Relaxed structures: Pm-3m SrTiO3(100) on Pca21 Bi2MoO6(100)

6 cells of SrTiO3(100) on 1 of Bi2MoO6(100), with [011] along [001]; the film is strained by −0.8% and −2.2% in the plane and +1.2% along its normal. The learned potential PET-MAD placed the film on the substrate, for up to three pairs of terminations. DFT then relaxed up to 6 Å on each side of the interface, with the rest of the substrate held and the rest of the film rigid, and the same atoms of each slab alone.

The interface (28 Bi, 14 Mo, 174 O, 30 Sr and 30 Ti atoms), relaxed in r2SCAN+rVV10:
276
Lattice="5.4732 0 0 0 16.1837 0 0 0 51.84" pbc="T T F"
O 1.388 3.936 6.671
O 3.586 8.004 6.753
O 0.902 16.088 6.784
O 3.848 11.896 7.135
O 0.733 13.335 7.088
O 3.807 5.182 7.366
Bi 5.079 6.893 7.58
Bi 2.241 14.816 7.651
Mo 2.512 4.048 7.951
Mo 5.298 12.094 8.038
Bi 0.128 1.257 8.242
Bi 2.868 9.384 8.247
O 0.443 10.417 8.214
O 2.944 2.338 8.288
O 1.526 4.748 9.271
O 4.346 7.994 9.332
O 1.915 12.646 9.289
O 1.549 16.076 9.353
O 4.31 16.15 9.408
O 1.623 8.059 9.452
O 4.697 12.695 9.614
O 4.221 4.329 9.829
O 0.606 2.365 10.33
O 3.387 10.49 10.326
Bi 2.805 1.182 10.67
Bi 0.122 9.237 10.709
Mo 2.813 12.214 10.739
Mo 0.114 4.093 10.867
Bi 2.712 6.739 10.909
Bi 5.445 14.879 10.939
O 0.563 5.871 11.285
O 3.238 13.934 11.281
O 2.051 3.772 11.945
O 1.498 11.825 11.857
O 1.563 0.031 12.109
O 4.346 8.113 12.111
O 4.282 0.02 12.231
O 1.613 8.12 12.219
O 4.769 3.781 12.419
O 4.203 11.854 12.516
O 3.339 5.826 13.246
O 0.512 13.889 13.177
Bi 2.755 14.916 13.435
Mo 2.839 4.055 13.501
Bi 0.076 6.828 13.454
Bi 2.813 9.356 13.644
Mo 0.102 12.129 13.596
Bi 0.018 1.268 13.662
O 3.249 2.294 13.921
O 0.602 10.358 13.851
O 1.467 4.33 14.582
O 2.032 12.403 14.678
O 4.35 8.064 14.878
O 1.545 16.163 14.867
O 1.613 8.064 14.957
O 4.282 16.163 14.968
O 4.769 12.403 15.156
O 4.203 4.33 15.253
O 0.512 2.294 15.914
O 3.339 10.358 15.983
Bi 2.755 1.268 16.172
Bi 0.076 9.356 16.191
Mo 2.839 12.129 16.238
Mo 0.102 4.055 16.333
Bi 2.813 6.828 16.381
Bi 0.018 14.916 16.399
O 0.602 5.826 16.588
O 3.249 13.889 16.658
O 1.467 11.854 17.319
O 2.032 3.781 17.416
O 1.545 0.02 17.604
O 4.35 8.12 17.615
O 4.282 0.02 17.705
O 1.613 8.12 17.694
O 4.769 3.781 17.893
O 4.203 11.854 17.99
O 3.339 5.826 18.721
O 0.512 13.889 18.651
Bi 0.076 6.828 18.928
Bi 2.755 14.916 18.909
Mo 2.839 4.055 18.975
Bi 0.018 1.268 19.137
Bi 2.813 9.356 19.118
Mo 0.102 12.129 19.07
O 0.602 10.358 19.325
O 3.249 2.294 19.395
O 1.467 4.33 20.056
O 2.032 12.403 20.153
O 4.362 8.042 20.401
O 1.637 8.055 20.416
O 1.544 16.146 20.39
O 4.308 16.145 20.431
O 4.779 12.432 20.61
O 4.202 4.362 20.682
O 0.46 2.287 21.399
O 3.336 10.333 21.363
Bi 2.693 1.275 21.692
Bi 0 9.385 21.709
Mo 2.902 12.112 21.69
Mo 0.04 4.036 21.818
Bi 2.79 6.908 21.835
Bi 5.458 14.985 21.86
O 0.655 5.777 22.093
O 3.355 13.882 22.149
O 1.992 3.667 23
O 1.736 11.9 22.95
O 4.191 0.002 23.117
O 1.506 8.078 23.109
O 1.488 0.084 23.227
O 4.279 8.181 23.219
O 4.584 11.704 23.175
O 4.624 3.865 23.311
Bi 0.133 6.834 24.241
Bi 2.819 14.935 24.263
Mo 2.438 4.066 24.667
O 2.902 5.779 24.795
Mo 5.006 12.153 24.821
O 0.06 13.851 24.831
Bi 5.145 1.427 24.984
Bi 2.378 9.547 24.985
O 3.426 2.738 25.43
O 0.851 3.967 25.383
O 0.61 10.812 25.42
O 3.366 12.109 25.437
O 3.742 0.038 25.711
O 1.015 8.118 25.706
O 0.089 1.451 27.098
O 2.826 9.537 27.084
Sr 2.487 6.78 27.447
Sr 2.558 1.408 27.531
O 2.575 4.255 27.53
O 5.077 6.609 27.51
Sr 5.292 9.443 27.539
O 5.265 12.341 27.481
O 2.332 14.708 27.51
Sr 5.184 14.895 27.467
Sr 5.234 4.083 27.594
Sr 2.448 12.176 27.651
O 1.238 8.079 29.248
O 3.858 0.097 29.254
O 3.945 2.749 29.334
Ti 5.227 6.759 29.343
O 1.1 10.735 29.31
Ti 2.482 14.865 29.333
O 1.186 2.678 29.395
Ti 2.516 4.118 29.367
O 3.942 8.212 29.405
O 3.811 10.878 29.403
Ti 5.237 12.208 29.352
O 1.077 16.181 29.406
Ti 5.27 1.387 29.509
O 1.081 5.381 29.497
Ti 2.53 9.469 29.509
O 3.93 13.589 29.481
O 3.83 5.477 29.614
O 1.199 13.444 29.595
Sr 2.517 1.385 31.425
O 5.221 1.375 31.363
O 2.508 4.023 31.436
Sr 5.247 4.136 31.427
Sr 2.498 6.734 31.422
O 5.288 6.853 31.429
O 2.477 9.465 31.361
Sr 5.25 9.482 31.425
O 5.236 12.117 31.425
Sr 2.524 12.23 31.433
Sr 5.253 14.821 31.413
O 2.538 14.937 31.427
O 1.146 0.038 33.371
O 3.882 0.038 33.371
Ti 5.25 1.386 33.371
O 1.146 2.735 33.371
O 3.882 2.735 33.371
Ti 2.514 4.084 33.371
O 1.146 5.432 33.371
O 3.882 5.432 33.371
Ti 5.25 6.781 33.371
O 1.146 8.13 33.371
O 3.882 8.13 33.371
Ti 2.514 9.478 33.371
O 1.146 10.827 33.371
O 3.882 10.827 33.371
Ti 5.25 12.175 33.371
O 1.146 13.524 33.371
O 3.882 13.524 33.371
Ti 2.514 14.873 33.371
Sr 2.514 1.386 35.344
O 5.25 1.386 35.344
O 2.514 4.084 35.344
Sr 5.25 4.084 35.344
Sr 2.514 6.781 35.344
O 5.25 6.781 35.344
O 2.514 9.478 35.344
Sr 5.25 9.478 35.344
Sr 2.514 12.175 35.344
O 5.25 12.175 35.344
O 2.514 14.873 35.344
Sr 5.25 14.873 35.344
O 1.146 0.038 37.318
O 3.882 0.038 37.318
Ti 5.25 1.386 37.318
O 1.146 2.735 37.318
O 3.882 2.735 37.318
Ti 2.514 4.084 37.318
O 1.146 5.432 37.318
O 3.882 5.432 37.318
Ti 5.25 6.781 37.318
O 1.146 8.13 37.318
O 3.882 8.13 37.318
Ti 2.514 9.478 37.318
O 1.146 10.827 37.318
O 3.882 10.827 37.318
Ti 5.25 12.175 37.318
O 1.146 13.524 37.318
O 3.882 13.524 37.318
Ti 2.514 14.873 37.318
Sr 2.514 1.386 39.292
O 5.25 1.386 39.292
O 2.514 4.084 39.292
Sr 5.25 4.084 39.292
Sr 2.514 6.781 39.292
O 5.25 6.781 39.292
O 2.514 9.478 39.292
Sr 5.25 9.478 39.292
Sr 2.514 12.175 39.292
O 5.25 12.175 39.292
O 2.514 14.873 39.292
Sr 5.25 14.873 39.292
Ti 5.24 1.386 41.231
Ti 2.504 4.083 41.231
Ti 5.24 6.78 41.231
Ti 2.504 9.478 41.231
Ti 5.24 12.175 41.231
Ti 2.504 14.872 41.231
O 1.152 0.039 41.25
O 3.891 0.034 41.252
O 1.154 2.731 41.252
O 3.889 2.736 41.25
O 1.152 5.433 41.25
O 3.891 5.429 41.252
O 1.154 8.126 41.252
O 3.889 8.13 41.25
O 1.152 10.828 41.25
O 3.891 10.823 41.252
O 1.154 13.52 41.252
O 3.889 13.525 41.25
O 5.254 1.385 43.217
O 2.518 4.082 43.217
O 5.254 6.78 43.217
O 2.518 9.477 43.217
O 5.254 12.174 43.217
O 2.518 14.872 43.217
Sr 2.513 1.389 43.312
Sr 5.249 4.086 43.312
Sr 2.513 6.783 43.312
Sr 5.249 9.48 43.312
Sr 2.513 12.178 43.312
Sr 5.249 14.875 43.312
Ti 5.251 1.388 45.071
Ti 2.514 4.086 45.071
Ti 5.251 6.783 45.071
Ti 2.514 9.48 45.071
Ti 5.251 12.177 45.071
Ti 2.514 14.875 45.071
O 1.15 0.035 45.171
O 3.888 0.036 45.175
O 1.151 2.733 45.175
O 3.887 2.732 45.171
O 1.15 5.43 45.171
O 3.888 5.431 45.175
O 1.151 8.128 45.175
O 3.887 8.127 45.171
O 1.15 10.824 45.171
O 3.888 10.825 45.175
O 1.151 13.523 45.175
O 3.887 13.521 45.171

The strained slab of Pm-3m SrTiO3(100) alone (90 O, 30 Sr and 30 Ti atoms), relaxed in r2SCAN+rVV10:
150
Lattice="5.4732 0 0 0 16.1837 0 0 0 30.72" pbc="T T F"
O 5.274 1.37 6.499
O 2.537 4.065 6.499
O 5.274 6.765 6.499
O 2.537 9.461 6.499
O 5.275 12.158 6.498
O 2.538 14.856 6.498
Sr 2.537 1.369 6.662
Sr 5.274 4.067 6.663
Sr 2.537 6.764 6.662
Sr 5.274 9.461 6.662
Sr 2.537 12.159 6.663
Sr 5.273 14.855 6.663
Ti 5.274 1.37 8.43
Ti 2.537 4.067 8.43
Ti 5.274 6.765 8.43
Ti 2.537 9.461 8.43
Ti 5.274 12.159 8.43
Ti 2.537 14.856 8.43
O 3.768 0.158 8.472
O 1.307 2.58 8.472
O 4.044 2.856 8.472
O 1.032 5.278 8.471
O 3.768 5.553 8.471
O 1.307 7.974 8.472
O 4.043 8.25 8.472
O 1.031 10.672 8.472
O 3.768 10.948 8.472
O 1.307 13.369 8.47
O 4.043 13.645 8.47
O 1.031 16.066 8.472
O 5.274 1.369 10.446
O 2.537 4.067 10.446
O 5.274 6.763 10.445
O 2.537 9.461 10.446
O 5.274 12.159 10.445
O 2.537 14.856 10.445
Sr 2.537 1.369 10.49
Sr 5.273 4.066 10.49
Sr 2.537 6.764 10.49
Sr 5.273 9.461 10.49
Sr 2.537 12.158 10.49
Sr 5.273 14.856 10.49
O 1.168 0.021 12.41
O 3.905 0.021 12.41
Ti 5.273 1.369 12.41
O 1.168 2.718 12.41
O 3.905 2.718 12.41
Ti 2.537 4.067 12.41
O 1.168 5.415 12.41
O 3.905 5.415 12.41
Ti 5.273 6.764 12.41
O 1.168 8.113 12.41
O 3.905 8.113 12.41
Ti 2.537 9.461 12.41
O 1.168 10.81 12.41
O 3.905 10.81 12.41
Ti 5.273 12.159 12.41
O 1.168 13.507 12.41
O 3.905 13.507 12.41
Ti 2.537 14.856 12.41
Sr 2.537 1.369 14.384
O 5.273 1.369 14.384
O 2.537 4.067 14.384
Sr 5.273 4.067 14.384
Sr 2.537 6.764 14.384
O 5.273 6.764 14.384
O 2.537 9.461 14.384
Sr 5.273 9.461 14.384
Sr 2.537 12.159 14.384
O 5.273 12.159 14.384
O 2.537 14.856 14.384
Sr 5.273 14.856 14.384
O 1.168 0.021 16.358
O 3.905 0.021 16.358
Ti 5.273 1.369 16.358
O 1.168 2.718 16.358
O 3.905 2.718 16.358
Ti 2.537 4.067 16.358
O 1.168 5.415 16.358
O 3.905 5.415 16.358
Ti 5.273 6.764 16.358
O 1.168 8.113 16.358
O 3.905 8.113 16.358
Ti 2.537 9.461 16.358
O 1.168 10.81 16.358
O 3.905 10.81 16.358
Ti 5.273 12.159 16.358
O 1.168 13.507 16.358
O 3.905 13.507 16.358
Ti 2.537 14.856 16.358
Sr 2.537 1.369 18.332
O 5.273 1.369 18.332
O 2.537 4.067 18.332
Sr 5.273 4.067 18.332
Sr 2.537 6.764 18.332
O 5.273 6.764 18.332
O 2.537 9.461 18.332
Sr 5.273 9.461 18.332
Sr 2.537 12.159 18.332
O 5.273 12.159 18.332
O 2.537 14.856 18.332
Sr 5.273 14.856 18.332
O 1.175 0.022 20.29
O 3.914 0.017 20.292
Ti 5.263 1.369 20.271
O 1.177 2.714 20.292
O 3.912 2.719 20.29
Ti 2.526 4.066 20.271
O 1.175 5.416 20.29
O 3.914 5.412 20.292
Ti 5.263 6.764 20.271
O 1.177 8.109 20.292
O 3.912 8.114 20.29
Ti 2.526 9.461 20.271
O 1.175 10.811 20.29
O 3.914 10.806 20.292
Ti 5.263 12.158 20.271
O 1.177 13.504 20.292
O 3.912 13.508 20.29
Ti 2.526 14.855 20.271
O 5.277 1.368 22.257
O 2.541 4.066 22.257
O 5.277 6.763 22.257
O 2.541 9.46 22.257
O 5.277 12.157 22.257
O 2.541 14.855 22.257
Sr 2.536 1.372 22.352
Sr 5.272 4.069 22.352
Sr 2.536 6.766 22.352
Sr 5.272 9.464 22.352
Sr 2.536 12.161 22.352
Sr 5.272 14.858 22.352
Ti 5.274 1.371 24.11
Ti 2.537 4.069 24.11
Ti 5.274 6.766 24.11
Ti 2.537 9.463 24.11
Ti 5.274 12.161 24.11
Ti 2.537 14.858 24.11
O 1.173 0.018 24.211
O 3.911 0.019 24.215
O 1.174 2.716 24.215
O 3.91 2.716 24.211
O 1.173 5.413 24.211
O 3.911 5.414 24.215
O 1.174 8.111 24.215
O 3.91 8.11 24.211
O 1.173 10.807 24.211
O 3.911 10.808 24.215
O 1.174 13.506 24.215
O 3.91 13.505 24.211
